Relaxed structures from a DFT study of these cases:
- the reaction Al* + F* + Hacac(g) → Al(acac)* + HF(g) at a top Al atom (originally bonded to 5 F) on amorphous AlF3
- the reaction Al(acac)* + 2 F* → Al vacancy + AlF2(acac)(g) at a top Al atom (originally bonded to 5 F) on amorphous AlF3
- the reaction Al* + 3 F* → Al vacancy + AlF3(g) at a top Al atom (originally bonded to 5 F) on amorphous AlF3
- the reaction Al* + 3 F* + Hacac(g) → Al vacancy + AlF2(acac)(g) + HF(g) at a top Al atom (originally bonded to 5 F) on amorphous AlF3
- the reaction Al* + F* + Sn(acac)2(g) → Al(acac)* + SnF(acac)(g) at a top Al atom (originally bonded to 5 F) on amorphous AlF3
- the reaction Al* + 3 F* + Sn(acac)2(g) → Al vacancy + AlF2(acac)(g) + SnF(acac)(g) at a top Al atom (originally bonded to 5 F) on amorphous AlF3
- a top Al atom (originally bonded to 5 F) carrying 1 acac (the surface has 1 F fewer) on amorphous AlF3

They can include metastable forms and reference structures, such as a clean host or a free molecule. Learned potentials proposed many of the starting structures, and made any amorphous part.

A slab (Al26C5F77H7O2), relaxed in r2SCAN+rVV10 with the first 46 atoms held:
117
Lattice="11.8 0 0 0 11.8 0 0 0 30" pbc="T T F"
F 4.232 4.825 6
F 7.532 1.779 6.13
F 10.342 5.325 6.443
F 2.016 9.974 6.829
F 7.903 9.888 6.899
Al 4.697 4.267 7.444
F 6.122 3.341 7.53
Al 11.364 5.458 7.707
F 3.71 11.646 7.723
Al 7.35 1.844 7.753
F 1.009 4.67 7.779
F 11.747 7.155 7.963
F 8.115 0.281 8.149
F 3.412 3.431 8.271
Al 2.283 10.611 8.316
F 5.844 1.202 8.478
F 8.47 3.032 8.482
Al 7.776 10.323 8.475
F 5.192 5.487 8.572
F 8.336 5.902 8.649
F 10.634 9.55 8.709
F 6.002 10.549 8.81
F 1.229 0.101 8.916
F 10.462 4.67 9.047
F 7.917 8.578 9.028
F 1.334 9.37 9.172
Al 4.735 11.797 9.189
F 10.519 0.716 9.45
Al 11.653 8.364 9.37
F 3.644 1.397 9.634
Al 8.75 4.389 9.651
F 3.485 10.546 9.693
F 10.215 7.314 9.765
F 1.349 2.265 10.023
F 6.98 4.283 10.031
F 1.316 7.132 9.981
Al 8.42 7.184 9.966
Al 3.026 3.008 10.056
Al 0.193 0.911 10.197
F 8.186 10.702 10.195
F 4.612 3.821 10.345
F 2.213 4.594 10.252
F 6.625 6.798 10.317
F 7.722 1.379 10.414
Al 5.566 5.362 10.387
F 4.015 6.357 10.532
F 5.316 0.17 10.885
F 8.84 5.686 10.89
F 9.332 3.338 10.959
Al 2.309 6.221 11.12
F 11.469 8.99 11.112
F 0.521 11.385 11.339
Al 8.428 0.214 11.392
F 8.634 8.196 11.448
F 11.193 1.844 11.524
F 3.247 2.461 11.796
F 0.778 5.864 11.932
F 9.885 11.089 11.899
F 5.306 9.74 12.059
F 5.818 5.029 12.163
F 2.491 7.559 12.315
F 3.112 5.122 12.425
Al 11.391 10.164 12.443
F 7.108 11.567 12.496
F 8.924 1.461 12.606
Al 10.028 2.853 12.558
F 11.218 4.143 12.563
Al 5.287 11.455 12.603
F 3.432 11.667 12.558
F 10.268 6.631 12.744
F 5.272 7.314 12.665
F 7.61 6.523 12.877
F 1.351 1.763 13.04
F 1.096 9.465 13.109
Al 8.89 7.783 13.178
Al 3.154 1.517 13.318
F 4.976 1.273 13.439
Al 11.63 5.661 13.413
F 10.162 9.105 13.359
F 8.978 4.032 13.473
F 7.419 8.895 13.526
Al 5.539 8.819 13.619
Al 6.106 6.029 13.664
F 11.598 11.415 13.806
F 10.896 2.127 14.005
Al 2.069 8.182 14.033
F 3.775 8.858 13.982
Al 3.014 4.901 14.112
F 0.537 7.15 14.053
F 1.271 4.693 14.21
F 5.527 10.567 14.198
F 3.244 3.131 14.254
F 4.742 5.114 14.426
Al 0.499 1.086 14.462
F 2.369 0.72 14.733
F 2.84 6.552 14.675
F 7.144 5.116 14.808
F 8.956 6.957 14.753
F 5.91 7.477 14.833
F 10.701 5.186 14.863
Al 8.915 5 15.156
F 1.769 8.842 15.535
O 8.88 3.281 15.795
F 0.259 1.265 16.085
H 9.329 0.872 16.185
O 8.933 5.665 16.852
C 9.152 2.841 16.965
C 9.134 1.36 17.137
H 8.139 1.06 17.481
H 9.864 1.037 17.876
C 9.231 5.065 17.947
C 9.391 3.687 18.051
H 10.204 6.652 18.949
H 9.638 3.253 19.009
C 9.384 5.955 19.135
H 8.48 6.558 19.247
H 9.576 5.399 20.049

A slab (Al26C5F77H7O2), relaxed in r2SCAN+rVV10 with the first 46 atoms held:
117
Lattice="11.8 0 0 0 11.8 0 0 0 30" pbc="T T F"
F 4.232 4.825 6
F 7.532 1.779 6.13
F 10.342 5.325 6.443
F 2.016 9.974 6.829
F 7.903 9.888 6.899
Al 4.697 4.267 7.444
F 6.122 3.341 7.53
Al 11.364 5.458 7.707
F 3.71 11.646 7.723
Al 7.35 1.844 7.753
F 1.009 4.67 7.779
F 11.747 7.155 7.963
F 8.115 0.281 8.149
F 3.412 3.431 8.271
Al 2.283 10.611 8.316
F 5.844 1.202 8.478
F 8.47 3.032 8.482
Al 7.776 10.323 8.475
F 5.192 5.487 8.572
F 8.336 5.902 8.649
F 10.634 9.55 8.709
F 6.002 10.549 8.81
F 1.229 0.101 8.916
F 10.462 4.67 9.047
F 7.917 8.578 9.028
F 1.334 9.37 9.172
Al 4.735 11.797 9.189
F 10.519 0.716 9.45
Al 11.653 8.364 9.37
F 3.644 1.397 9.634
Al 8.75 4.389 9.651
F 3.485 10.546 9.693
F 10.215 7.314 9.765
F 1.349 2.265 10.023
F 6.98 4.283 10.031
F 1.316 7.132 9.981
Al 8.42 7.184 9.966
Al 3.026 3.008 10.056
Al 0.193 0.911 10.197
F 8.186 10.702 10.195
F 4.612 3.821 10.345
F 2.213 4.594 10.252
F 6.625 6.798 10.317
F 7.722 1.379 10.414
Al 5.566 5.362 10.387
F 4.015 6.357 10.532
F 5.311 0.174 10.883
F 9.33 3.308 10.94
F 8.829 5.683 10.91
Al 2.284 6.214 11.132
F 11.514 8.997 11.083
F 0.605 11.4 11.315
Al 8.425 0.201 11.376
F 11.228 1.848 11.52
F 8.587 8.175 11.474
F 3.249 2.48 11.798
F 9.962 11.143 11.764
F 0.726 5.889 11.959
F 5.226 9.748 12.066
F 5.889 5.066 12.165
F 2.474 7.542 12.339
F 3.066 5.122 12.435
Al 11.45 10.218 12.37
Al 10.044 2.787 12.523
F 11.095 4.196 12.538
F 7.097 11.555 12.481
F 8.966 1.386 12.598
Al 5.268 11.463 12.603
F 3.415 11.694 12.555
F 5.344 7.316 12.671
F 10.195 6.726 12.858
F 1.361 1.784 13.047
F 1.11 9.467 13.093
F 7.744 6.565 13.2
Al 8.889 7.969 13.248
F 10.193 9.253 13.222
Al 3.156 1.54 13.324
F 4.973 1.292 13.432
Al 11.529 5.678 13.437
F 8.874 3.76 13.474
F 7.342 9 13.461
Al 5.508 8.827 13.625
Al 6.131 6.016 13.709
F 11.632 11.449 13.738
F 10.933 2.151 13.993
Al 2.029 8.176 14.044
F 3.753 8.81 14.019
Al 2.95 4.918 14.126
F 0.473 7.153 14.097
F 1.188 4.702 14.216
F 5.471 10.582 14.2
F 3.213 3.161 14.266
F 4.682 5.178 14.407
Al 0.509 1.094 14.471
F 2.382 0.746 14.743
F 7.059 4.838 14.7
F 2.754 6.554 14.72
F 10.468 5.133 14.797
F 5.92 7.479 14.856
O 9.1 7.774 15.025
Al 8.777 4.439 15.167
H 9.648 10.287 15.417
F 1.688 8.873 15.527
H 11.248 9.583 15.729
F 8.905 2.974 15.925
F 0.239 1.153 16.091
C 9.651 8.248 16.078
C 10.21 9.632 16.078
O 8.598 5.586 16.503
H 10.231 10.049 17.082
C 9.762 7.483 17.246
C 9.271 6.194 17.408
H 10.268 7.939 18.085
H 9.945 4.499 18.477
C 9.461 5.455 18.691
H 8.481 5.217 19.111
H 10.045 6.016 19.417

A slab (Al26C5F77H7O2), relaxed in r2SCAN+rVV10 with the first 46 atoms held:
117
Lattice="11.8 0 0 0 11.8 0 0 0 30" pbc="T T F"
F 4.232 4.825 6
F 7.532 1.779 6.13
F 10.342 5.325 6.443
F 2.016 9.974 6.829
F 7.903 9.888 6.899
Al 4.697 4.267 7.444
F 6.122 3.341 7.53
Al 11.364 5.458 7.707
F 3.71 11.646 7.723
Al 7.35 1.844 7.753
F 1.009 4.67 7.779
F 11.747 7.155 7.963
F 8.115 0.281 8.149
F 3.412 3.431 8.271
Al 2.283 10.611 8.316
F 5.844 1.202 8.478
F 8.47 3.032 8.482
Al 7.776 10.323 8.475
F 5.192 5.487 8.572
F 8.336 5.902 8.649
F 10.634 9.55 8.709
F 6.002 10.549 8.81
F 1.229 0.101 8.916
F 10.462 4.67 9.047
F 7.917 8.578 9.028
F 1.334 9.37 9.172
Al 4.735 11.797 9.189
F 10.519 0.716 9.45
Al 11.653 8.364 9.37
F 3.644 1.397 9.634
Al 8.75 4.389 9.651
F 3.485 10.546 9.693
F 10.215 7.314 9.765
F 1.349 2.265 10.023
F 6.98 4.283 10.031
F 1.316 7.132 9.981
Al 8.42 7.184 9.966
Al 3.026 3.008 10.056
Al 0.193 0.911 10.197
F 8.186 10.702 10.195
F 4.612 3.821 10.345
F 2.213 4.594 10.252
F 6.625 6.798 10.317
F 7.722 1.379 10.414
Al 5.566 5.362 10.387
F 4.015 6.357 10.532
F 5.312 0.187 10.881
F 8.836 5.68 10.897
F 9.318 3.32 10.959
Al 2.294 6.217 11.127
F 11.5 8.999 11.096
F 0.566 11.403 11.336
Al 8.42 0.199 11.382
F 11.217 1.858 11.519
F 8.618 8.191 11.455
F 3.248 2.483 11.798
F 9.932 11.131 11.816
F 0.745 5.861 11.94
F 5.225 9.762 12.046
F 5.855 5.047 12.166
F 2.47 7.544 12.333
F 3.086 5.122 12.432
Al 11.417 10.192 12.413
Al 10.038 2.795 12.528
F 7.09 11.569 12.486
F 3.411 11.703 12.55
F 8.945 1.409 12.603
F 11.105 4.187 12.568
Al 5.266 11.469 12.596
F 5.291 7.32 12.651
F 10.222 6.692 12.789
F 1.356 1.794 13.046
F 7.675 6.539 13.006
F 1.108 9.476 13.107
Al 8.878 7.909 13.233
Al 3.154 1.543 13.319
F 10.179 9.22 13.29
F 4.969 1.296 13.436
Al 11.557 5.699 13.414
F 7.329 8.981 13.427
F 8.888 3.792 13.531
Al 5.512 8.835 13.6
Al 6.123 6.049 13.674
F 11.621 11.442 13.782
F 10.914 2.137 13.996
Al 2.041 8.188 14.046
F 3.756 8.837 13.994
Al 2.977 4.92 14.121
F 0.504 7.157 14.074
F 1.212 4.712 14.213
F 5.473 10.591 14.188
F 3.221 3.157 14.27
F 4.724 5.147 14.409
Al 0.514 1.095 14.462
F 2.371 0.741 14.737
F 2.8 6.554 14.708
F 7.15 5.031 14.788
F 10.513 5.177 14.81
F 5.911 7.489 14.826
F 8.992 7.513 14.871
Al 8.845 4.595 15.164
F 1.744 8.852 15.547
O 8.871 2.974 15.92
F 0.257 1.274 16.085
O 8.819 5.479 16.737
H 8.42 0.674 16.845
H 10.134 0.884 17.184
C 9.039 2.673 17.165
C 9.131 1.222 17.464
C 9.025 5.002 17.906
C 9.144 3.634 18.167
H 8.966 1.009 18.518
H 9.93 6.706 18.756
C 9.12 6.014 18.996
H 8.203 6.605 19.016
H 9.301 3.308 19.183
H 9.292 5.562 19.97

A slab (Al26C5F77H7O2), relaxed in r2SCAN+rVV10 with the first 46 atoms held:
117
Lattice="11.8 0 0 0 11.8 0 0 0 30" pbc="T T F"
F 4.232 4.825 6
F 7.532 1.779 6.13
F 10.342 5.325 6.443
F 2.016 9.974 6.829
F 7.903 9.888 6.899
Al 4.697 4.267 7.444
F 6.122 3.341 7.53
Al 11.364 5.458 7.707
F 3.71 11.646 7.723
Al 7.35 1.844 7.753
F 1.009 4.67 7.779
F 11.747 7.155 7.963
F 8.115 0.281 8.149
F 3.412 3.431 8.271
Al 2.283 10.611 8.316
F 5.844 1.202 8.478
F 8.47 3.032 8.482
Al 7.776 10.323 8.475
F 5.192 5.487 8.572
F 8.336 5.902 8.649
F 10.634 9.55 8.709
F 6.002 10.549 8.81
F 1.229 0.101 8.916
F 10.462 4.67 9.047
F 7.917 8.578 9.028
F 1.334 9.37 9.172
Al 4.735 11.797 9.189
F 10.519 0.716 9.45
Al 11.653 8.364 9.37
F 3.644 1.397 9.634
Al 8.75 4.389 9.651
F 3.485 10.546 9.693
F 10.215 7.314 9.765
F 1.349 2.265 10.023
F 6.98 4.283 10.031
F 1.316 7.132 9.981
Al 8.42 7.184 9.966
Al 3.026 3.008 10.056
Al 0.193 0.911 10.197
F 8.186 10.702 10.195
F 4.612 3.821 10.345
F 2.213 4.594 10.252
F 6.625 6.798 10.317
F 7.722 1.379 10.414
Al 5.566 5.362 10.387
F 4.015 6.357 10.532
F 5.311 0.174 10.883
F 9.33 3.309 10.94
F 8.829 5.683 10.91
Al 2.284 6.214 11.132
F 11.514 8.998 11.083
F 0.605 11.4 11.315
Al 8.426 0.201 11.376
F 11.228 1.849 11.52
F 8.588 8.176 11.473
F 3.249 2.48 11.798
F 9.962 11.143 11.765
F 0.727 5.89 11.96
F 5.228 9.748 12.066
F 5.889 5.066 12.165
F 2.475 7.542 12.339
F 3.066 5.122 12.435
Al 11.45 10.218 12.37
Al 10.045 2.787 12.523
F 11.095 4.196 12.538
F 7.097 11.557 12.482
F 8.966 1.386 12.598
Al 5.269 11.464 12.603
F 3.415 11.694 12.556
F 5.345 7.316 12.671
F 10.195 6.726 12.857
F 1.361 1.783 13.047
F 1.111 9.467 13.092
F 7.744 6.565 13.198
Al 8.889 7.969 13.247
F 10.194 9.253 13.223
Al 3.156 1.54 13.323
F 4.973 1.291 13.433
Al 11.53 5.679 13.438
F 8.875 3.759 13.476
F 7.344 9.001 13.461
Al 5.51 8.827 13.625
Al 6.132 6.016 13.708
F 11.632 11.448 13.74
F 10.933 2.152 13.993
Al 2.03 8.177 14.044
F 3.754 8.811 14.019
Al 2.95 4.919 14.127
F 0.472 7.154 14.097
F 1.187 4.703 14.216
F 5.472 10.582 14.2
F 3.213 3.161 14.266
F 4.683 5.178 14.407
Al 0.509 1.094 14.472
F 2.382 0.747 14.743
F 7.061 4.84 14.7
F 2.754 6.554 14.72
F 10.468 5.134 14.797
F 5.922 7.48 14.857
O 9.1 7.77 15.024
Al 8.778 4.44 15.167
H 9.621 10.293 15.428
F 1.69 8.876 15.526
H 11.229 9.592 15.707
F 8.903 2.976 15.927
F 0.238 1.154 16.091
C 9.64 8.251 16.079
C 10.197 9.635 16.076
O 8.598 5.585 16.505
H 10.236 10.048 17.082
C 9.741 7.493 17.253
C 9.251 6.203 17.416
H 10.231 7.956 18.097
H 9.881 4.509 18.515
C 9.416 5.478 18.711
H 8.427 5.268 19.126
H 10.004 6.037 19.434
